Relaxed structures from a DFT study of Zn on Al's site near the interface of amorphous Al2O3 on amorphous InGaZn4O7

They can include metastable forms and reference structures, such as a clean host or a free molecule. Learned potentials proposed many of the starting structures, and made any amorphous part.

A periodic cell (Al51Ga11In11O155Zn45, net moment 1 μB), relaxed in r2SCAN:
273
Lattice="11 0 0 0 11 0 0 0 25.5228" pbc="T T T"
Al 3.576 1.337 0.003
Zn 3.531 4.406 0.014
Zn 0.538 1.371 0.2
O 5.51 3.943 0.175
O 8.479 7.713 0.186
Al 10.668 4.552 0.353
Zn 2.213 7.032 0.422
Zn 5.001 8.637 0.368
Ga 6.596 0.492 0.504
Zn 10.425 7.743 0.648
O 6.936 9.721 0.608
In 7.505 5.784 0.671
O 3.125 8.888 0.733
Zn 8.578 2.289 1.424
O 2.967 5.598 1.419
O 5.953 7.191 1.424
O 3.911 1.856 1.665
O 10.392 1.541 1.814
O 6.824 1.357 2.114
O 7.734 3.963 2.077
O 10.832 4.42 2.147
In 7.691 8.424 2.13
O 0.875 7.52 2.205
In 5.668 3.192 2.267
Zn 4.421 6.506 2.388
O 8.665 6.571 2.549
Zn 1.358 5.624 2.594
Zn 2.353 8.895 2.569
Zn 10.679 10.822 2.668
O 9.519 9.312 2.95
Ga 3.035 0.95 3.032
O 1.645 10.673 3.013
Zn 0.299 2.724 3.19
O 4.838 4.868 3.328
In 8.938 4.803 3.637
Zn 10.493 7.683 3.611
O 3.77 7.918 3.615
O 6.939 9.589 3.655
O 2.145 2.411 3.812
O 4.369 10.984 3.83
Zn 6.283 0.623 3.857
O 5.471 2.513 4.374
Zn 5.257 8.938 4.429
O 1.952 5.447 4.471
Ga 8.645 10.022 4.585
O 10.273 0.177 4.727
O 10.192 3.354 4.727
In 3.42 3.82 4.689
Zn 5.739 5.73 4.825
O 0.915 8.403 4.921
O 9.946 6.296 5.047
Zn 2.59 7.307 5.073
Zn 1.041 10.364 5.051
O 7.67 0.45 5.34
O 7.563 5.001 5.278
O 6.353 7.37 5.55
Zn 4.259 0.475 5.719
In 0.375 4.817 5.762
O 8.924 8.648 5.789
Zn 9.435 1.57 5.892
Ga 8.131 6.864 5.905
O 4.652 4.65 6.104
O 2.394 0.179 6.186
In 6.449 3.225 6.176
O 5.103 9.749 6.191
O 1.838 3.554 6.655
In 10.742 7.966 6.652
O 3.265 7.721 6.837
Zn 6.659 10.807 6.901
O 5.381 1.454 7.013
Zn 1.53 1.628 7.022
O 8.206 2.453 7.142
Zn 5.328 8.141 7.22
O 0.589 6.15 7.439
Zn 2.76 9.574 7.439
O 10.713 1.463 7.585
O 8.76 6.91 7.729
O 0.778 9.383 7.679
Zn 4.705 5.122 7.981
O 6.273 4.04 8.211
Zn 2.346 6.803 8.241
O 6.793 9.669 8.449
Zn 9.724 2.864 8.525
Ga 2.001 3.825 8.513
O 5.627 6.768 8.52
Zn 4.256 1.17 8.565
Zn 0.056 10.854 8.664
Zn 7.021 2.346 8.783
Zn 7.33 5.632 8.832
O 2.586 2.108 8.884
O 3.859 10.29 8.901
Zn 10.282 5.721 8.955
O 3.135 5.119 9.118
In 8.367 8.53 9.142
O 8.823 4.478 9.322
O 0.427 3.985 9.424
O 9.531 10.153 9.738
O 5.708 1.404 9.921
O 2.445 7.694 9.9
O 8.598 2.05 10.072
Zn 5.74 10.257 10.085
O 10.476 7.144 10.258
O 1.191 10.986 10.275
O 7.557 7.095 10.416
Zn 5.544 7.302 10.37
In 2.877 9.62 10.676
Ga 8.595 0.4 10.864
In 2.174 1.712 10.977
Ga 8.453 3.689 11.085
Ga 1.115 7.27 11.062
Zn 3.49 5.13 11.191
O 4.807 8.867 11.235
O 6.632 3.916 11.322
Ga 5.436 2.491 11.37
Zn 0.434 4.398 11.375
Zn 10.812 9.993 11.409
O 7.19 10.421 11.393
O 3.734 3.206 11.514
Zn 9.012 6.968 11.722
O 3.519 0.328 11.806
O 9.628 4.947 11.825
O 4.964 6.156 11.916
O 1.724 5.766 12.045
O 1.224 8.824 12.05
O 9.828 0.442 12.225
O 0.764 2.67 12.19
O 9.434 8.665 12.646
Zn 6.498 5.325 12.733
O 8.479 2.65 12.865
Zn 4.777 7.856 12.953
Zn 7.772 9.584 13.021
O 5.659 1.655 13.121
Ga 10.212 2.011 13.161
Al 4.155 0.554 13.405
O 8.015 6.261 13.593
Zn 0.049 8.593 13.682
Zn 9.659 5.282 13.773
O 3.033 7.537 13.83
Zn 4.338 3.284 14.02
Al 2.021 6.077 13.989
Ga 7.14 2.451 14.099
Zn 1.616 2.711 14.132
O 6.354 8.343 14.096
O 2.753 4.443 14.215
O 0.225 6.678 14.183
O 3.219 1.671 14.289
O 6.223 4.109 14.298
O 4.267 10.004 14.318
O 10.523 3.731 14.374
O 0.222 1.282 14.492
O 7.266 10.646 14.597
Al 2.921 8.918 14.894
O 1.293 9.635 14.874
Al 7.574 7.33 14.96
Al 5.828 9.796 15.251
Al 0.384 10.979 15.554
O 7.846 1.908 15.745
O 9.039 7.832 15.839
O 1.815 6.014 15.948
Al 8.166 0.198 15.973
Al 5.911 4.797 16.026
O 4.36 5.727 16.006
Al 0.172 6.692 16
O 9.756 10.413 15.982
O 4.636 3.297 16.096
Al 10.755 3.775 16.093
Al 2.983 4.471 16.13
O 1.496 3.29 16.248
O 6.836 6.397 16.239
O 5.394 0.2 16.517
O 10.089 5.414 16.543
O 3.238 8.386 16.531
O 6.406 8.935 16.694
O 7.442 4.186 16.918
Al 4.879 1.823 17.043
O 0.307 8.149 17.022
Al 9.715 8.946 16.997
O 0.833 0.645 17.119
O 9.896 2.845 17.251
Al 3.55 6.509 17.422
Al 7.974 2.575 17.501
Al 8.527 5.441 17.499
Al 1.695 2.113 17.566
O 7.79 0.025 17.718
Al 1.909 8.627 17.668
O 3.329 1.639 17.804
Al 6.424 7.503 17.796
O 3.063 4.755 17.938
Al 6.1 10.304 17.989
O 6.191 2.416 18.142
O 5.051 6.56 18.434
O 1.849 10.229 18.369
O 7.805 6.669 18.573
O 2.449 7.288 18.615
O 9.552 9.47 18.702
O 1.115 2.974 18.975
O 9.181 4.636 19.047
O 5.957 8.843 19.049
O 8.75 1.96 19.101
Al 10.184 3.124 19.102
Al 8.919 0.189 19.239
O 5.337 0.258 19.335
Zn 3.515 0.821 19.53
Al 2.53 4.246 19.539
Al 5.804 3.074 19.712
O 6.479 4.691 20.033
O 1.127 5.392 20.033
Al 1.085 10.325 19.964
O 3.958 3.008 20.113
Al 8.217 5.674 20.143
Al 5.22 5.929 20.075
Al 10.039 8.57 20.145
O 0.783 8.576 20.177
O 10.634 0.354 20.25
Al 2.023 7.056 20.329
O 9.404 7.032 20.493
O 3.599 5.527 20.607
Al 5.052 8.655 20.554
O 7.842 10.794 20.603
O 2.303 0.165 20.843
Al 6.202 0.352 20.915
O 10.481 3.125 20.933
O 3.349 8.291 20.959
O 5.989 2.103 21.185
O 5.88 7.161 21.169
Al 0.532 4.472 21.399
O 5.339 9.979 21.643
Al 10.715 1.532 21.672
O 9.596 9.217 21.736
Al 4.347 2.608 21.873
O 2.142 3.846 21.976
O 8.37 5.583 22.011
O 1.815 6.668 22.124
Al 9.049 7.33 22.223
Al 8.459 10.485 22.289
Al 3.265 5.338 22.485
Al 2.28 0.261 22.625
O 9.247 1.155 22.567
O 3.921 1.115 22.692
O 1.077 1.692 22.836
O 4.706 4.08 22.815
Al 2.988 8.068 22.755
O 6.84 0.332 22.974
O 10.763 4.859 22.966
O 7.628 7.98 22.987
O 4.216 6.807 23.136
Al 5.98 7.221 23.059
O 0.955 10.118 23.128
Al 8.934 4.622 23.349
O 7.541 3.403 23.395
O 10.388 7.481 23.387
Al 5.053 10.528 23.362
O 3.334 9.789 23.453
Al 7.878 1.683 23.554
Al 1.638 3.28 23.715
Al 0.815 6.372 23.694
Al 10.534 9.274 23.704
Al 6.03 4.235 23.998
O 8.9 9.967 24.002
O 2.264 5.089 24.062
O 5.751 8.841 24.107
O 6.554 5.888 24.177
O 1.917 7.841 24.226
Al 7.63 8.867 24.589
O 3.028 2.742 24.7
Al 1.942 9.596 24.871
O 5.02 0.425 25.041
O 0.394 3.166 25.07
O 9.057 4.728 25.139
O 7.96 1.488 25.279
O 2.114 0.336 25.429
O 0.187 9.375 25.441
O 0.353 6.112 25.477

A periodic cell (Al51Ga11In11O155Zn45, net moment 1 μB), relaxed in r2SCAN:
273
Lattice="11 0 0 0 11 0 0 0 25.5228" pbc="T T T"
O 2.133 0.325 0.054
Al 3.577 1.359 0.088
Zn 3.558 4.419 0.073
Zn 0.501 1.336 0.19
O 5.52 3.935 0.192
O 8.5 7.744 0.187
Al 10.617 4.588 0.406
Zn 2.188 6.958 0.409
Zn 5.036 8.645 0.387
Ga 6.61 0.497 0.53
Zn 10.453 7.887 0.5
O 6.941 9.722 0.603
In 7.487 5.801 0.663
O 3.158 8.83 0.816
Zn 8.594 2.286 1.441
O 5.962 7.198 1.431
O 2.958 5.602 1.474
O 3.949 1.865 1.741
O 10.395 1.547 1.854
O 6.855 1.359 2.135
O 7.744 3.968 2.082
O 0.845 7.585 2.123
In 7.709 8.438 2.134
O 10.803 4.477 2.195
In 5.685 3.191 2.292
Zn 4.432 6.515 2.405
Zn 1.328 5.687 2.619
O 8.654 6.593 2.58
Zn 2.336 8.88 2.665
Zn 10.715 10.877 2.796
O 9.522 9.354 2.951
Ga 3.035 0.942 3.079
O 1.661 10.666 3.071
Zn 0.315 2.756 3.186
O 4.861 4.874 3.34
In 8.94 4.809 3.645
Zn 10.46 7.68 3.558
O 3.782 7.903 3.647
O 6.938 9.577 3.669
O 2.146 2.425 3.826
O 4.397 10.967 3.83
Zn 6.304 0.608 3.856
O 5.466 2.502 4.403
O 1.948 5.45 4.471
Zn 5.245 8.958 4.453
Ga 8.646 10.014 4.602
O 10.198 3.348 4.738
In 3.426 3.832 4.689
O 10.286 0.153 4.796
Zn 5.738 5.753 4.842
O 0.924 8.363 4.861
O 9.955 6.289 5.05
Zn 2.6 7.283 5.099
Zn 1.024 10.314 5.231
O 7.671 0.442 5.348
O 7.563 5.008 5.282
O 6.364 7.383 5.575
Zn 4.32 0.547 5.699
In 0.379 4.808 5.77
O 8.934 8.635 5.791
Zn 9.453 1.579 5.9
Ga 8.14 6.858 5.911
O 4.656 4.662 6.108
O 2.468 0.245 6.175
In 6.467 3.24 6.178
O 5.063 9.765 6.22
In 10.759 7.943 6.619
O 1.869 3.575 6.662
O 3.293 7.714 6.84
Zn 6.662 10.801 6.906
O 5.426 1.464 7.044
Zn 1.554 1.652 7.01
O 8.226 2.466 7.131
Zn 5.384 8.152 7.246
O 0.611 6.16 7.434
O 0.812 9.501 7.444
Zn 2.876 9.6 7.386
O 10.746 1.483 7.584
O 8.782 6.897 7.728
Zn 4.717 5.123 7.984
O 6.283 4.038 8.208
Zn 2.379 6.788 8.23
O 6.789 9.616 8.419
Zn 9.744 2.872 8.513
Ga 2.026 3.827 8.521
O 5.636 6.759 8.535
Zn 4.271 1.176 8.572
Zn 0.108 10.845 8.629
Zn 7.03 2.343 8.771
Zn 7.34 5.621 8.842
O 2.613 2.119 8.911
Zn 10.292 5.72 8.949
O 3.888 10.293 8.916
O 3.158 5.118 9.14
In 8.38 8.512 9.142
O 8.838 4.471 9.313
O 0.444 4.003 9.404
O 9.574 10.131 9.672
O 5.734 1.382 9.919
O 2.411 7.722 9.857
O 8.612 2.038 10.04
Zn 5.737 10.231 10.065
O 10.48 7.15 10.245
O 1.212 10.969 10.254
O 7.572 7.072 10.408
Zn 5.565 7.289 10.387
In 2.889 9.606 10.681
Ga 8.618 0.371 10.786
In 2.199 1.691 10.993
Ga 8.486 3.67 11.075
Ga 1.122 7.262 11.052
Zn 3.517 5.115 11.206
O 4.813 8.848 11.242
O 6.659 3.893 11.292
O 7.24 10.348 11.315
Ga 5.473 2.459 11.373
Zn 0.486 4.389 11.355
Zn 10.833 9.981 11.401
O 3.779 3.195 11.564
Zn 9.033 6.955 11.707
O 3.536 0.304 11.812
O 9.682 4.914 11.799
O 4.982 6.149 11.933
O 1.754 5.774 12.04
O 1.238 8.809 12.041
O 9.817 0.423 12.166
O 0.783 2.664 12.165
Zn 6.526 5.295 12.699
O 9.448 8.651 12.652
O 8.497 2.636 12.851
Zn 4.784 7.857 12.973
Zn 7.81 9.628 13.004
O 5.697 1.589 13.099
Ga 10.227 1.983 13.112
Al 4.174 0.523 13.414
O 8.082 6.225 13.488
Zn 9.745 5.266 13.74
Zn 0.061 8.587 13.69
Zn 4.32 3.286 13.937
O 3.063 7.542 13.873
Al 2.056 6.084 14.007
Ga 7.151 2.412 14.078
O 6.405 8.35 14.072
Zn 1.61 2.675 14.169
O 6.223 4.065 14.242
O 2.76 4.447 14.222
O 0.267 6.661 14.221
O 3.244 1.67 14.263
O 4.279 9.975 14.341
O 0.237 1.23 14.395
O 10.545 3.71 14.393
O 7.274 10.637 14.607
Al 7.668 7.307 14.824
O 1.282 9.622 14.833
Al 2.901 8.922 14.951
Al 5.852 9.756 15.248
Al 0.4 10.992 15.551
O 7.821 1.911 15.748
O 9.054 7.827 15.798
O 9.75 10.409 15.949
Al 8.19 0.21 15.966
Al 5.917 4.743 15.953
O 4.391 5.719 16.025
O 1.891 6.044 15.986
O 6.802 6.352 15.988
Al 0.25 6.714 16.05
O 4.655 3.281 16.063
Al 10.794 3.761 16.11
Al 3.022 4.45 16.133
O 1.528 3.278 16.24
O 5.382 0.195 16.497
O 10.188 5.419 16.6
O 3.185 8.413 16.606
O 6.377 8.89 16.762
O 7.423 4.19 16.947
O 0.902 0.576 17.043
Al 4.866 1.826 17.037
Al 9.732 8.947 16.962
O 0.337 8.187 17.061
O 9.821 2.929 17.256
Al 3.488 6.554 17.38
Al 1.674 2 17.514
Al 7.946 2.544 17.525
Al 6.468 7.262 17.488
Al 8.671 5.28 17.567
O 7.76 0.041 17.701
O 3.342 1.655 17.827
O 3.111 4.771 17.923
Al 1.917 8.675 17.855
Al 6.088 10.318 17.923
O 6.149 2.413 18.196
O 7.797 6.572 18.421
O 5.055 6.72 18.403
O 2.402 7.207 18.659
O 9.439 9.416 18.657
O 1.089 2.963 18.879
O 2.061 10.023 18.89
O 8.777 1.906 19.094
Al 10.211 3.047 19.125
O 5.419 9.146 19.095
O 9.183 4.571 19.158
Al 8.938 0.142 19.26
O 5.336 0.285 19.315
Zn 3.336 0.43 19.316
Al 2.471 4.191 19.43
Al 5.664 3.154 19.726
O 6.395 4.78 20.035
O 3.877 3.165 20.107
O 1.119 5.263 20.102
Al 8.132 5.621 20.148
Al 5.148 6.052 20.055
Al 9.934 8.53 20.091
O 0.641 8.355 20.243
O 10.587 0.195 20.292
Al 1.952 6.965 20.37
O 9.145 7.064 20.446
Al 1.149 10.119 20.449
O 7.753 10.792 20.584
O 3.552 5.662 20.658
Al 4.802 8.755 20.675
O 2.246 0.469 20.919
O 10.58 2.96 20.949
Al 6.149 0.422 20.976
O 3.125 8.408 21.078
O 5.83 2.145 21.172
O 5.753 7.306 21.172
Al 0.585 4.305 21.459
Al 10.767 1.362 21.713
O 9.471 9.163 21.702
O 5.162 10.114 21.683
Al 4.123 2.672 21.866
O 8.366 5.535 22.028
O 2.205 3.725 22.106
O 1.772 6.605 22.188
Al 8.962 7.306 22.203
Al 8.403 10.493 22.252
Al 3.252 5.361 22.536
O 0.836 10.095 22.473
O 9.222 1.131 22.555
Al 2.264 0.332 22.671
O 3.88 1.19 22.839
O 4.667 4.113 22.837
Al 2.864 8.08 22.825
O 6.798 0.371 22.955
O 10.774 4.76 22.992
O 7.569 7.938 23.028
O 0.997 1.636 23.079
Al 5.903 7.264 23.092
O 4.147 6.871 23.189
O 10.364 7.461 23.314
O 7.524 3.389 23.412
Al 8.937 4.577 23.358
Al 4.973 10.623 23.418
Al 10.547 9.287 23.451
Al 7.881 1.674 23.565
O 3.18 9.861 23.561
Al 0.756 6.335 23.699
Al 1.603 3.284 23.852
O 8.896 9.953 23.938
Al 6.005 4.233 23.997
O 2.243 5.104 24.135
O 5.696 8.912 24.096
O 6.473 5.904 24.196
O 1.844 7.87 24.28
Al 7.636 8.884 24.577
O 2.982 2.763 24.838
O 5.013 0.44 25.111
O 9.026 4.741 25.144
Al 2.048 9.577 25.077
O 0.359 3.187 25.189
O 0.222 9.533 25.176
O 7.98 1.47 25.29
O 0.285 6.142 25.472

A periodic cell (Al51Ga11In11O155Zn45, charge -1), relaxed in r2SCAN:
273
Lattice="11 0 0 0 11 0 0 0 25.5228" pbc="T T T"
Al 3.584 1.31 0.015
Zn 3.587 4.378 0.026
Zn 0.558 1.325 0.223
O 5.577 3.982 0.166
O 8.516 7.694 0.173
Zn 5.008 8.59 0.318
Al 10.691 4.556 0.391
Zn 2.247 7.01 0.394
Ga 6.608 0.483 0.498
In 7.532 5.772 0.641
Zn 10.473 7.773 0.569
O 7.003 9.729 0.603
O 3.15 8.835 0.738
Zn 8.589 2.281 1.407
O 2.985 5.584 1.424
O 5.976 7.174 1.406
O 3.942 1.857 1.672
O 10.39 1.536 1.835
O 6.836 1.352 2.112
O 7.759 3.962 2.071
In 7.702 8.419 2.118
O 10.829 4.449 2.187
O 0.87 7.532 2.189
In 5.694 3.195 2.262
Zn 4.436 6.513 2.377
Zn 2.352 8.895 2.547
Zn 1.374 5.649 2.594
O 8.672 6.58 2.571
Zn 10.681 10.832 2.71
Ga 3.037 0.95 3.024
O 9.514 9.321 2.962
O 1.649 10.668 3.037
Zn 0.295 2.735 3.192
O 4.853 4.87 3.322
In 8.938 4.805 3.645
Zn 10.474 7.666 3.581
O 3.772 7.911 3.618
O 6.932 9.575 3.653
O 2.146 2.415 3.802
O 4.368 10.989 3.836
Zn 6.28 0.618 3.851
O 5.481 2.518 4.372
Zn 5.254 8.933 4.436
O 1.952 5.448 4.476
Ga 8.632 10.012 4.592
O 10.185 3.349 4.74
In 3.423 3.825 4.668
O 10.265 0.168 4.756
Zn 5.731 5.735 4.828
O 0.9 8.39 4.913
O 9.939 6.296 5.063
Zn 2.585 7.315 5.074
Zn 1.035 10.348 5.075
O 7.656 0.441 5.345
O 7.554 5.003 5.282
O 6.334 7.367 5.575
Zn 4.244 0.472 5.724
In 0.37 4.819 5.767
O 8.901 8.643 5.804
Zn 9.419 1.57 5.904
Ga 8.113 6.859 5.919
O 4.635 4.652 6.102
O 2.382 0.188 6.2
In 6.433 3.228 6.181
O 5.087 9.748 6.195
In 10.727 7.959 6.641
O 1.818 3.559 6.67
O 3.24 7.728 6.848
Zn 6.641 10.809 6.908
O 5.358 1.455 7.023
Zn 1.507 1.633 7.033
O 8.178 2.448 7.15
Zn 5.312 8.15 7.244
O 0.564 6.152 7.452
Zn 2.734 9.578 7.459
O 10.688 1.477 7.596
O 0.744 9.408 7.645
O 8.726 6.904 7.745
Zn 4.673 5.125 7.982
O 6.244 4.046 8.211
Zn 2.324 6.803 8.249
Zn 9.689 2.873 8.538
Ga 1.969 3.83 8.528
O 5.582 6.771 8.547
O 6.756 9.658 8.452
Zn 4.223 1.175 8.572
Zn 0.021 10.857 8.665
Zn 6.981 2.355 8.799
O 2.551 2.109 8.892
Zn 7.291 5.64 8.855
O 3.829 10.295 8.92
Zn 10.242 5.727 8.966
O 3.107 5.124 9.127
In 8.341 8.53 9.153
O 8.784 4.483 9.336
O 0.395 3.996 9.437
O 9.496 10.162 9.733
O 5.665 1.409 9.936
O 2.384 7.714 9.896
O 8.556 2.058 10.072
Zn 5.702 10.256 10.094
O 10.422 7.161 10.262
O 1.152 10.985 10.273
O 7.515 7.105 10.428
Zn 5.503 7.308 10.404
In 2.835 9.625 10.701
Ga 8.566 0.411 10.869
In 2.124 1.712 10.985
Ga 8.406 3.69 11.108
Ga 1.062 7.287 11.07
Zn 3.449 5.135 11.219
O 6.579 3.925 11.326
O 4.763 8.878 11.257
Ga 5.384 2.492 11.389
Zn 0.392 4.407 11.394
Zn 10.771 9.989 11.423
O 7.163 10.423 11.384
O 3.68 3.207 11.502
Zn 8.966 6.991 11.744
O 3.452 0.328 11.844
O 9.586 4.95 11.834
O 4.907 6.179 11.95
O 1.682 5.789 12.05
O 1.19 8.832 12.062
O 9.806 0.456 12.217
O 0.715 2.672 12.195
Zn 6.453 5.344 12.746
O 9.417 8.694 12.653
O 8.41 2.612 12.85
Zn 4.691 7.892 13.002
Zn 7.738 9.599 13.024
O 5.578 1.657 13.14
Ga 10.158 2.01 13.19
Al 4.067 0.539 13.454
O 7.986 6.301 13.566
Zn 0.026 8.653 13.732
Zn 9.646 5.346 13.782
O 2.977 7.586 13.913
Zn 4.298 3.276 14.042
Al 1.988 6.108 14.006
Ga 7.08 2.443 14.101
Zn 1.559 2.727 14.108
O 6.327 8.383 14.069
O 2.71 4.453 14.183
O 0.195 6.71 14.199
O 3.145 1.677 14.325
O 10.424 3.73 14.347
O 6.198 4.117 14.289
O 4.193 10 14.387
O 0.167 1.301 14.533
O 7.224 10.678 14.589
Al 7.552 7.371 14.941
O 1.237 9.682 14.925
Al 2.84 8.919 15.075
Al 5.791 9.817 15.247
Al 0.343 0.029 15.661
O 7.768 1.911 15.748
O 9.019 7.858 15.828
O 4.321 5.738 15.941
O 1.797 6.015 15.937
Al 8.127 0.201 15.979
Al 5.878 4.824 16.015
Al 0.177 6.721 16.031
O 9.707 10.418 15.996
O 4.614 3.294 16.075
Al 10.658 3.762 16.064
Al 2.946 4.504 16.094
O 1.414 3.354 16.209
O 6.763 6.431 16.163
O 5.35 0.203 16.532
O 10.076 5.425 16.506
O 3.127 8.352 16.701
O 6.394 8.938 16.668
O 7.393 4.235 16.927
Al 9.704 8.946 17.021
Al 4.829 1.837 17.071
O 0.289 8.134 17.098
O 0.735 0.682 17.219
O 9.747 2.902 17.233
Al 3.57 6.584 17.346
Al 1.69 2.141 17.426
Al 7.877 2.601 17.479
Al 8.572 5.402 17.516
O 7.732 0.015 17.717
Al 6.425 7.469 17.738
O 3.281 1.622 17.814
O 3.069 4.665 17.874
Al 6.066 10.269 17.97
O 6.138 2.44 18.145
Al 1.75 8.526 18.163
O 5.112 6.438 18.366
O 7.822 6.662 18.507
O 2.59 7.089 18.691
O 9.555 9.528 18.701
O 2.022 10.155 18.664
O 0.867 2.46 18.942
O 5.865 8.789 19.003
O 8.583 1.998 19.102
Al 10.08 3.058 19.099
O 9.254 4.679 19.064
Al 8.809 0.198 19.233
Al 0.953 0.489 19.216
O 5.346 0.228 19.329
Zn 3.475 0.276 19.34
Al 2.847 4.367 19.552
Al 5.863 3.067 19.758
O 0.795 8.157 19.859
O 1.286 5.143 20.025
Al 5.336 5.932 20.046
O 10.44 0.476 20.149
O 4.057 3.123 20.082
O 6.586 4.689 20.069
Al 8.283 5.733 20.13
Al 10.188 8.658 20.127
Al 2.053 6.954 20.358
O 9.262 7.226 20.46
Al 5.034 8.628 20.554
O 7.793 10.722 20.619
O 2.042 0.665 20.672
O 3.73 5.562 20.656
Al 6.166 0.335 20.935
O 10.447 3.126 20.934
O 3.344 8.271 20.998
O 5.944 2.068 21.222
O 5.935 7.173 21.158
Al 0.684 4.287 21.406
O 5.303 9.958 21.64
Al 10.636 1.529 21.652
Al 4.211 2.618 21.839
O 9.8 9.321 21.758
O 2.318 3.708 22.047
O 8.549 5.57 21.997
O 1.874 6.545 22.125
Al 9.105 7.323 22.201
Al 8.466 10.431 22.282
Al 2.15 0.408 22.412
O 9.191 1.129 22.538
Al 3.361 5.307 22.537
O 3.828 1.066 22.641
O 4.758 4.044 22.83
Al 3.051 8.04 22.775
O 0.937 1.742 22.897
O 7.7 8.036 22.927
O 6.819 0.286 22.994
O 10.915 4.718 22.994
Al 6.049 7.234 23.042
O 1.09 10.14 23.099
O 4.287 6.786 23.16
Al 9.04 4.563 23.327
O 10.459 7.451 23.331
O 7.6 3.396 23.365
Al 5.04 10.497 23.369
Al 7.845 1.66 23.53
Al 10.609 9.29 23.582
O 3.446 9.662 23.556
Al 0.869 6.328 23.681
Al 1.63 3.288 23.787
Al 6.095 4.235 23.966
O 8.962 9.961 23.991
O 2.326 5.071 24.098
O 6.644 5.887 24.123
O 5.844 8.804 24.119
O 1.933 7.803 24.195
Al 7.693 8.874 24.583
O 3.05 2.715 24.717
Al 2.008 9.602 24.805
O 5.032 0.416 25.039
O 9.104 4.707 25.124
O 0.454 3.157 25.19
O 7.947 1.501 25.263
O 0.234 9.378 25.347
O 2.141 0.298 25.518
O 0.378 6.101 25.468
